Relaxed structures from a DFT study of interstitial Si at the C core of the basal 90° Shockley partial in SiC (P63mc)

They can include metastable forms and reference structures, such as a clean host or a free molecule. Learned potentials proposed many of the starting structures, and made any amorphous part.

The defect in the perfect supercell (C448Si449), relaxed in r2SCAN:
897
Lattice="18.6574 -20.1532 -1.5388 18.6574 20.1532 1.5388 0 0 12.3107" pbc="T T T"
Si 17.77 -17.602 -0.001
C 17.769 -15.715 -0.004
Si 15.991 -15.096 -0.003
Si 21.331 -15.097 -0.001
C 15.992 -13.212 -0.003
C 21.326 -13.213 0
Si 14.214 -12.586 -0.003
Si 19.548 -12.583 -0.002
Si 24.878 -12.592 0.001
C 14.214 -10.693 -0.002
C 19.547 -10.691 -0.001
C 24.876 -10.699 0.002
Si 10.659 -10.074 -0.001
Si 15.991 -10.069 -0.002
Si 21.324 -10.07 0
Si 26.653 -10.079 0.004
C 10.659 -8.186 -0.001
C 15.991 -8.182 -0.001
C 21.323 -8.183 0.002
C 26.652 -8.19 0.006
Si 7.104 -7.557 -0.001
Si 12.436 -7.554 -0.001
Si 17.768 -7.552 0
Si 23.1 -7.555 0.003
Si 28.429 -7.562 0.009
C 7.103 -5.662 -0.002
C 12.437 -5.661 -0.001
C 17.768 -5.66 0.001
C 23.1 -5.661 0.004
C 28.429 -5.666 0.01
Si 31.973 -5.064 0.017
Si 5.324 -5.039 -0.004
Si 10.659 -5.038 -0.002
Si 15.991 -5.037 0
Si 21.323 -5.037 0.003
Si 26.653 -5.041 0.007
C 10.661 -3.151 -0.002
C 15.992 -3.15 0
C 21.324 -3.15 0.002
C 26.654 -3.152 0.005
C 31.989 -3.158 0.015
C 5.326 -3.148 -0.006
Si 3.546 -2.515 -0.017
Si 8.884 -2.52 -0.004
Si 14.215 -2.52 -0.001
Si 19.547 -2.52 0.002
Si 24.878 -2.52 0.004
Si 30.208 -2.523 0.011
C 3.559 -0.615 -0.009
C 8.885 -0.625 -0.004
C 14.216 -0.627 0
C 19.548 -0.627 0.002
C 24.879 -0.626 0.002
C 30.212 -0.625 0.003
Si 15.993 -0.005 0.001
Si 21.325 -0.003 0.002
Si 26.656 -0.002 0.003
Si 31.985 0.007 0.003
Si 18.656 -20.144 1.531
C 18.657 -18.253 1.529
Si 20.438 -17.623 1.532
C 15.103 -15.727 1.533
C 20.436 -15.728 1.533
Si 18.66 -15.1 1.536
C 13.326 -13.22 1.536
C 18.659 -13.214 1.536
C 23.989 -13.223 1.539
Si 16.882 -12.583 1.535
Si 22.214 -12.587 1.539
C 11.549 -10.697 1.537
C 16.881 -10.691 1.537
C 22.212 -10.694 1.54
Si 13.325 -10.072 1.537
Si 18.658 -10.069 1.538
Si 23.989 -10.074 1.541
C 7.994 -8.188 1.538
C 13.325 -8.184 1.538
C 18.657 -8.182 1.539
C 23.988 -8.186 1.542
C 29.312 -8.198 1.549
Si 9.77 -7.556 1.537
Si 15.102 -7.553 1.538
Si 20.434 -7.553 1.54
Si 25.765 -7.558 1.545
C 9.77 -5.662 1.537
C 15.102 -5.66 1.539
C 20.434 -5.66 1.541
C 25.764 -5.663 1.546
Si 7.993 -5.039 1.536
Si 13.325 -5.038 1.538
Si 18.657 -5.037 1.54
Si 23.988 -5.039 1.543
C 13.326 -3.151 1.538
C 23.989 -3.15 1.543
C 29.316 -3.154 1.549
C 7.994 -3.15 1.534
C 18.658 -3.15 1.54
Si 6.217 -2.519 1.531
Si 11.55 -2.52 1.537
Si 16.881 -2.52 1.539
Si 22.212 -2.52 1.541
Si 27.541 -2.521 1.545
C 0.887 -0.598 1.525
C 6.221 -0.623 1.533
C 11.55 -0.627 1.537
C 16.882 -0.627 1.54
C 22.213 -0.626 1.541
C 27.544 -0.626 1.542
C 32.882 -0.635 1.533
Si 2.676 0.012 1.529
Si 7.998 -0.001 1.535
Si 13.327 -0.004 1.538
Si 18.659 -0.004 1.54
Si 23.99 -0.002 1.541
Si 29.32 -0.002 1.542
Si 34.65 0.009 1.534
C 2.672 1.903 1.531
C 7.998 1.888 1.537
C 13.327 1.883 1.54
C 18.659 1.883 1.541
C 23.99 1.886 1.54
C 29.321 1.888 1.538
C 34.651 1.905 1.531
Si 4.451 2.528 1.535
Si 9.775 2.516 1.538
Si 15.104 2.512 1.541
Si 20.436 2.514 1.541
Si 25.766 2.518 1.539
Si 31.095 2.525 1.536
C 4.447 4.422 1.537
C 9.773 4.41 1.54
C 15.103 4.405 1.542
C 20.436 4.407 1.541
C 25.767 4.412 1.539
C 31.096 4.42 1.535
Si 7.998 5.037 1.539
Si 13.326 5.028 1.542
Si 18.658 5.028 1.542
Si 23.989 5.035 1.54
Si 29.318 5.041 1.537
C 7.996 6.925 1.54
C 13.324 6.914 1.543
C 18.658 6.914 1.543
C 23.989 6.923 1.54
C 29.318 6.929 1.537
Si 11.546 7.545 1.543
Si 16.88 7.542 1.545
Si 22.212 7.551 1.542
Si 27.541 7.559 1.538
C 11.541 9.436 1.545
C 16.879 9.433 1.549
C 22.211 9.445 1.542
C 27.541 9.453 1.538
Si 13.317 10.05 1.548
Si 18.658 10.055 1.546
Si 23.986 10.074 1.54
C 18.656 11.939 1.547
C 23.985 11.963 1.54
Si 20.432 12.586 1.542
C 20.418 14.479 1.538
Si 18.593 15.051 1.541
C 18.68 16.995 1.53
C 31.085 -5.676 1.56
Si 29.314 -5.045 1.553
Si 32.84 -2.537 1.576
C 13.309 11.928 1.552
Si 15.083 12.541 1.556
C 15.052 14.41 1.579
Si 16.757 16.594 1.754
Si 17.769 -17.623 3.069
C 17.769 -15.728 3.071
Si 15.992 -15.102 3.07
Si 21.325 -15.108 3.074
C 15.993 -13.215 3.073
C 21.324 -13.219 3.075
Si 14.215 -12.587 3.074
Si 19.548 -12.585 3.075
Si 24.878 -12.594 3.078
C 14.215 -10.694 3.075
C 19.547 -10.692 3.076
C 24.876 -10.7 3.08
Si 10.659 -10.075 3.076
Si 15.991 -10.069 3.075
Si 21.324 -10.07 3.078
Si 26.652 -10.079 3.082
C 10.66 -8.187 3.076
C 15.991 -8.183 3.076
C 21.323 -8.183 3.079
C 26.651 -8.19 3.084
Si 7.105 -7.558 3.076
Si 12.436 -7.555 3.076
Si 17.768 -7.552 3.077
Si 23.1 -7.555 3.081
Si 28.427 -7.563 3.088
C 7.104 -5.662 3.074
C 12.437 -5.661 3.076
C 17.768 -5.66 3.078
C 23.1 -5.661 3.082
C 28.425 -5.667 3.091
Si 31.965 -5.06 3.108
Si 5.325 -5.04 3.072
Si 10.66 -5.039 3.075
Si 15.991 -5.037 3.078
Si 21.323 -5.037 3.08
Si 26.651 -5.041 3.086
C 10.661 -3.151 3.075
C 15.992 -3.15 3.078
C 26.652 -3.151 3.084
C 31.956 -3.165 3.108
C 5.327 -3.149 3.068
C 21.324 -3.15 3.08
Si 3.55 -2.519 3.064
Si 8.884 -2.52 3.073
Si 14.215 -2.521 3.077
Si 19.547 -2.52 3.079
Si 24.877 -2.52 3.082
Si 30.194 -2.526 3.096
C 3.555 -0.62 3.067
C 8.886 -0.625 3.074
C 14.216 -0.627 3.077
C 19.548 -0.627 3.079
C 24.878 -0.626 3.08
C 30.21 -0.628 3.079
C 35.539 -0.634 3.059
Si 5.334 0.001 3.071
Si 10.662 -0.003 3.076
Si 15.993 -0.005 3.079
Si 21.325 -0.003 3.08
Si 26.654 -0.002 3.08
Si 31.988 -0.002 3.077
C 5.333 1.891 3.074
C 10.662 1.885 3.077
C 15.993 1.882 3.079
C 21.325 1.884 3.079
C 26.655 1.887 3.078
C 31.987 1.89 3.072
Si 7.111 2.52 3.076
Si 12.439 2.513 3.079
Si 17.77 2.512 3.08
Si 23.101 2.516 3.079
Si 28.431 2.52 3.076
Si 33.761 2.532 3.069
C 7.109 4.414 3.078
C 12.438 4.406 3.081
C 17.77 4.404 3.081
C 23.102 4.41 3.079
C 28.431 4.415 3.076
Si 5.334 5.042 3.077
Si 10.661 5.031 3.08
Si 15.992 5.026 3.081
Si 21.324 5.031 3.08
Si 26.654 5.037 3.077
Si 31.983 5.046 3.074
C 10.659 6.917 3.082
C 15.991 6.912 3.084
C 21.325 6.918 3.08
C 26.654 6.926 3.077
Si 14.213 7.541 3.084
Si 19.547 7.544 3.082
Si 8.884 7.554 3.08
Si 24.876 7.556 3.078
Si 30.206 7.562 3.076
C 8.88 9.448 3.082
C 14.209 9.431 3.087
C 19.547 9.436 3.085
C 24.876 9.45 3.079
Si 15.988 10.047 3.091
Si 10.657 10.066 3.084
Si 21.322 10.067 3.081
Si 26.652 10.076 3.077
C 15.982 11.931 3.102
C 21.32 11.956 3.081
Si 17.772 12.541 3.103
Si 12.433 12.577 3.091
Si 23.094 12.595 3.077
C 17.767 14.411 3.137
C 23.09 14.492 3.074
Si 21.305 15.11 3.069
C 21.308 17.008 3.062
Si 19.539 17.652 3.077
Si 15.942 14.951 3.17
C 15.88 16.888 3.27
C 18.658 -18.257 4.606
Si 20.437 -17.626 4.609
C 15.102 -15.724 4.604
C 20.435 -15.731 4.612
Si 18.659 -15.102 4.609
C 13.326 -13.219 4.613
C 18.659 -13.215 4.612
C 23.989 -13.223 4.616
Si 16.882 -12.583 4.611
Si 22.214 -12.589 4.614
C 11.548 -10.697 4.615
C 16.881 -10.691 4.613
C 22.212 -10.695 4.616
Si 13.325 -10.072 4.614
Si 18.658 -10.069 4.614
Si 23.989 -10.074 4.618
C 7.995 -8.188 4.615
C 13.325 -8.184 4.615
C 18.657 -8.182 4.616
C 23.987 -8.186 4.62
C 29.312 -8.196 4.628
Si 9.771 -7.556 4.615
Si 15.102 -7.553 4.615
Si 20.434 -7.553 4.618
Si 25.764 -7.558 4.623
C 9.772 -5.662 4.614
C 15.102 -5.66 4.616
C 20.434 -5.66 4.619
C 25.764 -5.663 4.625
C 31.08 -5.674 4.644
Si 7.994 -5.039 4.612
Si 13.325 -5.038 4.615
Si 18.657 -5.037 4.617
Si 23.988 -5.038 4.622
Si 29.31 -5.044 4.634
C 7.997 -3.151 4.61
C 13.326 -3.151 4.615
C 23.989 -3.15 4.621
C 29.309 -3.154 4.633
C 18.658 -3.15 4.618
Si 6.221 -2.519 4.607
Si 11.55 -2.521 4.614
Si 16.881 -2.52 4.617
Si 22.212 -2.52 4.619
Si 27.538 -2.521 4.626
Si 32.867 -2.529 4.633
C 0.889 -0.621 4.601
C 6.221 -0.624 4.608
C 11.551 -0.627 4.614
C 16.882 -0.627 4.617
C 22.213 -0.626 4.619
C 27.543 -0.625 4.619
C 32.873 -0.628 4.615
Si 2.667 0.003 4.606
Si 7.998 -0.002 4.612
Si 13.328 -0.005 4.616
Si 18.659 -0.004 4.618
Si 23.99 -0.003 4.619
Si 29.32 -0.001 4.618
Si 34.648 0.001 4.602
C 2.666 1.894 4.609
C 7.998 1.887 4.614
C 13.328 1.883 4.617
C 18.659 1.882 4.619
C 23.99 1.886 4.618
C 29.32 1.888 4.615
C 34.65 1.894 4.603
Si 4.445 2.523 4.612
Si 9.775 2.516 4.616
Si 15.104 2.512 4.618
Si 20.436 2.513 4.619
Si 25.766 2.518 4.617
Si 31.095 2.522 4.611
C 4.444 4.418 4.614
C 9.773 4.41 4.618
C 15.104 4.404 4.62
C 20.436 4.406 4.619
C 25.766 4.412 4.616
C 31.095 4.418 4.611
Si 7.998 5.037 4.617
Si 13.326 5.028 4.62
Si 18.659 5.027 4.62
Si 23.989 5.035 4.617
Si 29.318 5.04 4.614
C 7.996 6.925 4.619
C 13.324 6.914 4.623
C 18.659 6.913 4.622
C 23.989 6.923 4.617
C 29.318 6.929 4.615
Si 11.547 7.546 4.621
Si 16.881 7.54 4.624
Si 22.212 7.551 4.619
Si 27.541 7.558 4.616
C 11.542 9.438 4.624
C 16.881 9.43 4.629
C 22.212 9.445 4.62
C 27.541 9.453 4.616
Si 18.661 10.049 4.63
Si 13.318 10.053 4.627
Si 23.987 10.074 4.617
C 13.309 11.935 4.633
C 18.663 11.927 4.636
C 23.986 11.963 4.616
Si 20.432 12.583 4.621
C 20.433 14.482 4.618
Si 18.655 15.09 4.628
C 18.647 16.996 4.604
Si 15.085 12.54 4.657
C 15.06 14.412 4.699
Si 16.868 17.617 4.657
Si 17.769 -17.612 6.139
C 17.769 -15.72 6.147
Si 15.991 -15.094 6.141
Si 21.327 -15.104 6.149
C 15.993 -13.21 6.148
C 5.337 -3.15 6.144
Si 3.563 -2.519 6.14
C 3.559 -0.621 6.142
C 35.54 -0.621 6.138
Si 0.003 0.004 6.141
Si 5.335 0.001 6.147
C 5.333 1.891 6.15
C 31.984 1.893 6.148
Si 33.758 2.536 6.137
Si 31.982 5.047 6.148
C 21.322 17.003 6.143
Si 19.543 17.632 6.141
C 21.325 -13.217 6.152
Si 14.214 -12.585 6.151
Si 19.548 -12.584 6.15
Si 24.878 -12.592 6.155
C 14.214 -10.693 6.153
C 19.547 -10.691 6.153
C 24.876 -10.699 6.157
Si 10.659 -10.074 6.154
Si 15.991 -10.069 6.153
Si 21.324 -10.07 6.154
Si 26.653 -10.078 6.16
C 10.659 -8.186 6.154
C 15.991 -8.182 6.154
C 21.322 -8.183 6.156
C 26.651 -8.19 6.162
Si 7.107 -7.558 6.154
Si 12.436 -7.554 6.154
Si 17.768 -7.552 6.155
Si 23.099 -7.555 6.159
Si 28.428 -7.561 6.166
C 7.109 -5.664 6.152
C 12.437 -5.661 6.154
C 17.768 -5.66 6.156
C 23.099 -5.661 6.16
C 28.426 -5.666 6.171
Si 5.333 -5.04 6.151
Si 10.66 -5.039 6.153
Si 15.991 -5.037 6.155
Si 21.323 -5.037 6.158
Si 26.651 -5.04 6.165
Si 31.983 -5.047 6.177
C 10.661 -3.151 6.152
C 15.992 -3.15 6.156
C 26.652 -3.151 6.165
C 31.983 -3.154 6.175
C 21.323 -3.15 6.158
Si 8.885 -2.52 6.15
Si 14.215 -2.521 6.155
Si 19.547 -2.52 6.157
Si 24.876 -2.52 6.161
Si 30.207 -2.523 6.167
C 8.886 -0.626 6.15
C 14.216 -0.627 6.155
C 19.547 -0.627 6.157
C 24.878 -0.626 6.158
C 30.208 -0.625 6.157
Si 10.663 -0.003 6.153
Si 15.993 -0.005 6.156
Si 21.325 -0.003 6.157
Si 26.655 -0.002 6.158
Si 31.983 0.001 6.152
C 10.663 1.884 6.155
C 15.993 1.882 6.157
C 21.325 1.884 6.157
C 26.655 1.887 6.156
Si 7.11 2.52 6.152
Si 12.439 2.513 6.156
Si 17.77 2.512 6.157
Si 23.102 2.516 6.157
Si 28.43 2.52 6.154
C 7.109 4.414 6.155
C 12.438 4.407 6.159
C 17.77 4.404 6.158
C 23.102 4.409 6.157
C 28.431 4.415 6.153
Si 5.333 5.041 6.153
Si 10.662 5.032 6.158
Si 15.992 5.026 6.16
Si 21.325 5.03 6.157
Si 26.654 5.037 6.155
C 10.66 6.92 6.16
C 15.991 6.913 6.162
C 21.326 6.917 6.158
C 26.654 6.926 6.155
Si 14.214 7.544 6.162
Si 19.548 7.542 6.162
Si 8.884 7.555 6.158
Si 24.876 7.555 6.156
Si 30.205 7.562 6.153
C 8.882 9.449 6.16
C 14.213 9.437 6.165
C 19.55 9.432 6.166
C 24.877 9.45 6.155
Si 10.658 10.068 6.162
Si 15.994 10.051 6.171
Si 21.323 10.067 6.16
Si 26.652 10.076 6.154
C 15.993 11.933 6.181
C 21.324 11.957 6.159
Si 12.431 12.583 6.172
Si 17.768 12.575 6.165
Si 23.098 12.593 6.155
C 17.764 14.475 6.166
C 23.099 14.489 6.153
Si 15.984 15.092 6.19
Si 21.322 15.111 6.152
C 15.985 16.989 6.188
Si 18.674 -20.116 7.662
C 18.664 -18.233 7.679
Si 20.446 -17.612 7.684
C 15.099 -15.704 7.678
C 20.439 -15.72 7.689
Si 18.662 -15.093 7.684
C 13.323 -13.213 7.69
C 18.659 -13.21 7.688
C 23.99 -13.221 7.692
Si 16.881 -12.582 7.689
Si 22.214 -12.586 7.69
C 11.547 -10.695 7.693
C 16.88 -10.69 7.692
C 22.212 -10.693 7.693
Si 13.324 -10.071 7.692
Si 18.658 -10.069 7.692
Si 23.989 -10.073 7.695
C 7.995 -8.189 7.693
C 13.325 -8.184 7.693
C 18.657 -8.182 7.694
C 23.987 -8.186 7.698
C 29.318 -8.193 7.704
Si 9.771 -7.556 7.693
Si 15.102 -7.553 7.693
Si 20.434 -7.553 7.695
Si 25.764 -7.557 7.7
C 9.772 -5.662 7.692
C 15.102 -5.66 7.694
C 20.434 -5.66 7.697
C 25.763 -5.663 7.703
C 31.097 -5.666 7.716
Si 7.995 -5.039 7.692
Si 13.325 -5.038 7.693
Si 18.657 -5.037 7.695
Si 23.987 -5.038 7.699
Si 29.32 -5.043 7.709
C 7.998 -3.151 7.689
C 13.326 -3.151 7.693
C 23.988 -3.15 7.699
C 29.322 -3.152 7.707
C 18.658 -3.15 7.696
Si 6.222 -2.52 7.686
Si 11.549 -2.521 7.692
Si 16.881 -2.52 7.695
Si 22.212 -2.52 7.697
Si 27.544 -2.521 7.702
Si 32.886 -2.518 7.706
C 0.898 -0.624 7.673
C 6.224 -0.623 7.685
C 11.55 -0.627 7.692
C 16.882 -0.627 7.695
C 22.213 -0.626 7.696
C 27.544 -0.625 7.697
C 32.874 -0.617 7.69
Si 2.673 0.005 7.681
Si 7.999 -0.001 7.689
Si 13.327 -0.005 7.694
Si 18.659 -0.004 7.696
Si 23.99 -0.002 7.697
Si 29.32 0 7.695
Si 34.641 0.032 7.657
C 2.669 1.896 7.686
C 7.999 1.887 7.691
C 13.327 1.883 7.695
C 18.659 1.882 7.696
C 23.99 1.886 7.696
C 29.319 1.889 7.692
C 34.644 1.92 7.673
Si 4.447 2.525 7.688
Si 9.775 2.516 7.693
Si 15.104 2.512 7.696
Si 20.436 2.513 7.696
Si 25.767 2.518 7.695
Si 31.093 2.527 7.686
C 4.445 4.42 7.691
C 9.774 4.41 7.696
C 15.103 4.405 7.698
C 20.436 4.406 7.696
C 25.767 4.412 7.694
C 31.095 4.422 7.688
Si 7.998 5.037 7.694
Si 13.326 5.029 7.698
Si 18.658 5.026 7.697
Si 23.99 5.034 7.695
Si 29.317 5.042 7.691
C 7.996 6.926 7.696
C 13.325 6.916 7.7
C 18.659 6.911 7.699
C 23.99 6.923 7.695
C 29.318 6.93 7.692
Si 16.882 7.541 7.702
Si 11.549 7.551 7.699
Si 22.213 7.551 7.696
Si 27.54 7.559 7.693
C 11.548 9.445 7.701
C 16.883 9.433 7.707
C 22.214 9.444 7.697
C 27.541 9.453 7.694
Si 13.326 10.065 7.704
Si 18.66 10.06 7.701
Si 23.988 10.073 7.695
C 18.66 11.948 7.701
C 13.324 11.954 7.709
C 23.989 11.962 7.693
Si 15.103 12.581 7.715
Si 20.434 12.588 7.697
C 15.1 14.477 7.728
C 20.435 14.486 7.692
Si 18.655 15.106 7.696
C 18.659 17.001 7.671
Si 16.881 17.628 7.704
Si 17.778 -17.586 9.213
C 17.773 -15.704 9.223
Si 15.99 -15.093 9.224
Si 21.333 -15.094 9.226
C 15.991 -13.21 9.228
C 21.326 -13.211 9.229
Si 14.213 -12.584 9.23
Si 19.548 -12.582 9.229
Si 24.878 -12.592 9.233
C 14.214 -10.692 9.231
C 19.546 -10.69 9.231
C 24.876 -10.698 9.234
Si 10.659 -10.074 9.232
Si 15.991 -10.069 9.231
Si 21.324 -10.07 9.232
Si 26.653 -10.078 9.237
C 10.659 -8.186 9.232
C 15.991 -8.182 9.232
C 21.322 -8.183 9.234
C 26.652 -8.19 9.239
Si 7.105 -7.558 9.232
Si 12.436 -7.554 9.232
Si 17.768 -7.552 9.233
Si 23.1 -7.555 9.236
Si 28.429 -7.561 9.242
C 7.106 -5.663 9.231
C 12.437 -5.661 9.232
C 17.768 -5.66 9.234
C 23.099 -5.661 9.238
C 28.428 -5.666 9.244
Si 5.328 -5.04 9.231
Si 10.659 -5.039 9.232
Si 15.991 -5.037 9.233
Si 21.323 -5.037 9.236
Si 26.653 -5.04 9.241
C 5.336 -3.15 9.225
C 10.661 -3.151 9.231
C 15.992 -3.15 9.233
C 26.655 -3.151 9.24
C 21.323 -3.15 9.236
Si 3.562 -2.519 9.22
Si 8.884 -2.52 9.229
Si 14.215 -2.521 9.232
Si 19.547 -2.52 9.235
Si 24.878 -2.52 9.238
Si 30.215 -2.521 9.243
C 3.565 -0.618 9.218
C 8.885 -0.625 9.229
C 14.216 -0.627 9.233
C 19.548 -0.627 9.235
C 24.879 -0.626 9.236
C 30.211 -0.623 9.235
C 35.534 -0.569 9.189
Si 5.339 0.003 9.223
Si 10.662 -0.003 9.231
Si 15.993 -0.005 9.234
Si 21.325 -0.003 9.235
Si 26.656 -0.001 9.236
Si 31.982 0.011 9.225
C 5.337 1.893 9.226
C 10.662 1.885 9.232
C 15.993 1.882 9.235
C 21.325 1.884 9.235
C 26.656 1.887 9.234
C 31.984 1.902 9.225
Si 7.113 2.521 9.229
Si 12.439 2.514 9.234
Si 17.77 2.512 9.235
Si 23.102 2.516 9.235
Si 28.431 2.521 9.232
Si 33.748 2.569 9.2
C 7.111 4.416 9.232
C 12.438 4.407 9.236
C 17.769 4.404 9.236
C 23.102 4.41 9.234
C 28.432 4.415 9.231
Si 5.336 5.045 9.229
Si 10.662 5.033 9.235
Si 15.992 5.027 9.237
Si 21.325 5.031 9.235
Si 26.654 5.038 9.233
Si 31.978 5.055 9.225
C 10.66 6.921 9.236
C 15.991 6.913 9.239
C 21.326 6.917 9.235
C 26.654 6.926 9.233
Si 14.215 7.546 9.239
Si 19.548 7.544 9.236
Si 8.885 7.556 9.235
Si 24.877 7.556 9.234
Si 30.204 7.565 9.231
C 14.214 9.44 9.242
C 19.55 9.434 9.236
C 24.877 9.45 9.234
C 8.883 9.45 9.237
Si 10.661 10.071 9.24
Si 15.993 10.06 9.244
Si 21.324 10.067 9.235
Si 26.652 10.076 9.233
C 15.992 11.946 9.248
C 21.325 11.955 9.233
Si 12.438 12.59 9.248
Si 17.768 12.577 9.238
Si 23.1 12.592 9.232
C 17.768 14.47 9.228
C 23.104 14.487 9.228
Si 21.329 15.111 9.228
C 16.002 17.001 9.243
C 21.344 17.003 9.213
Si 19.57 17.623 9.191
Si 31.997 -5.046 9.256
C 31.999 -3.148 9.251
Si 15.996 15.106 9.261
Si 34.613 0.137 10.707
C 34.638 1.98 10.738
Si 18.675 15.084 10.747
C 18.704 16.96 10.693
Si 16.948 17.66 10.745
Si 18.731 -20.015 10.768
C 18.689 -18.172 10.762
Si 20.467 -17.584 10.764
C 15.103 -15.716 10.768
C 20.448 -15.703 10.767
Si 18.663 -15.093 10.767
C 13.325 -13.217 10.769
C 18.659 -13.209 10.769
C 23.99 -13.22 10.772
Si 16.881 -12.582 10.768
Si 22.214 -12.586 10.77
C 11.548 -10.696 10.771
C 16.88 -10.69 10.77
C 22.212 -10.693 10.772
Si 13.325 -10.071 10.77
Si 18.658 -10.068 10.771
Si 23.989 -10.074 10.774
C 7.994 -8.188 10.771
C 13.325 -8.184 10.771
C 18.657 -8.182 10.772
C 23.988 -8.186 10.775
C 29.315 -8.196 10.781
Si 9.77 -7.556 10.771
Si 15.102 -7.553 10.771
Si 20.434 -7.553 10.773
Si 25.765 -7.558 10.777
C 9.771 -5.662 10.77
C 15.102 -5.66 10.772
C 20.434 -5.66 10.774
C 25.764 -5.663 10.779
C 31.091 -5.673 10.785
Si 7.993 -5.039 10.77
Si 13.325 -5.038 10.771
Si 18.657 -5.037 10.773
Si 23.988 -5.039 10.777
Si 29.319 -5.044 10.782
C 7.995 -3.15 10.768
C 13.326 -3.151 10.771
C 18.658 -3.15 10.773
C 23.989 -3.15 10.776
C 29.323 -3.152 10.781
Si 6.218 -2.519 10.766
Si 11.549 -2.52 10.77
Si 16.881 -2.52 10.772
Si 22.212 -2.52 10.774
Si 27.545 -2.521 10.778
Si 32.871 -2.502 10.788
C 0.926 -0.57 10.751
C 6.221 -0.623 10.765
C 11.55 -0.627 10.77
C 16.882 -0.627 10.773
C 22.213 -0.626 10.774
C 27.546 -0.625 10.775
C 32.88 -0.599 10.772
Si 2.701 0.032 10.756
Si 7.998 -0.001 10.768
Si 13.327 -0.004 10.771
Si 18.659 -0.004 10.773
Si 23.99 -0.002 10.774
Si 29.322 0 10.774
C 2.683 1.92 10.764
C 7.998 1.888 10.769
C 13.327 1.883 10.773
C 18.659 1.883 10.774
C 23.991 1.886 10.774
C 29.322 1.89 10.771
Si 4.457 2.536 10.765
Si 9.775 2.517 10.771
Si 15.104 2.512 10.774
Si 20.436 2.514 10.774
Si 25.767 2.518 10.773
Si 31.096 2.528 10.767
C 4.451 4.428 10.768
C 9.773 4.41 10.773
C 15.103 4.405 10.775
C 20.436 4.407 10.774
C 25.767 4.412 10.772
C 31.097 4.423 10.767
Si 7.998 5.038 10.771
Si 13.326 5.029 10.775
Si 18.658 5.028 10.775
Si 23.989 5.035 10.773
Si 29.318 5.042 10.77
C 7.996 6.926 10.773
C 13.325 6.916 10.776
C 18.659 6.914 10.775
C 23.99 6.923 10.773
C 29.318 6.93 10.77
Si 16.881 7.543 10.777
Si 11.549 7.55 10.776
Si 22.212 7.551 10.774
Si 27.541 7.559 10.771
C 11.548 9.445 10.778
C 16.881 9.434 10.78
C 22.212 9.445 10.774
C 27.541 9.453 10.772
Si 13.326 10.065 10.781
Si 18.661 10.054 10.773
Si 23.987 10.073 10.773
C 18.663 11.933 10.769
C 13.325 11.953 10.784
C 23.987 11.962 10.772
Si 15.104 12.583 10.786
Si 20.438 12.58 10.773
C 15.111 14.476 10.801
C 20.447 14.473 10.765
Si 19.546 17.659 12.233
C 35.566 -0.39 12.26
Si 5.337 0.004 12.305
Si 10.662 -0.003 12.309
C 5.336 1.894 12.306
C 10.662 1.885 12.31
C 15.993 1.882 12.312
C 21.325 1.884 12.313
C 26.656 1.887 12.311
C 31.987 1.898 12.308
Si 7.112 2.521 12.308
Si 12.439 2.513 12.311
Si 17.77 2.512 12.313
Si 23.102 2.516 12.312
Si 28.432 2.52 12.31
Si 33.757 2.55 12.307
C 7.111 4.416 12.31
C 12.438 4.407 12.313
C 17.77 4.405 12.314
C 23.102 4.41 12.312
C 28.432 4.415 12.309
Si 5.337 5.046 12.309
Si 10.662 5.032 12.312
Si 15.992 5.027 12.314
Si 21.324 5.031 12.313
Si 26.654 5.038 12.31
Si 31.982 5.05 12.307
C 10.659 6.919 12.313
C 15.991 6.913 12.316
C 21.325 6.918 12.313
C 26.654 6.926 12.311
Si 14.214 7.543 12.316
Si 19.547 7.545 12.315
Si 8.884 7.555 12.313
Si 24.876 7.556 12.312
Si 30.205 7.563 12.309
C 8.882 9.449 12.314
C 14.212 9.435 12.319
C 19.547 9.436 12.316
C 24.876 9.45 12.312
Si 10.659 10.068 12.317
Si 15.991 10.054 12.319
Si 21.322 10.066 12.314
Si 26.651 10.076 12.311
C 15.99 11.938 12.323
C 21.322 11.953 12.314
Si 12.436 12.582 12.323
Si 17.775 12.554 12.306
Si 23.096 12.593 12.311
C 17.795 14.428 12.271
C 23.094 14.489 12.309
Si 21.312 15.111 12.31
C 15.984 16.996 12.297
C 21.326 17.004 12.293
Si 16.024 15.05 12.378
Si 17.411 18.3 12.934
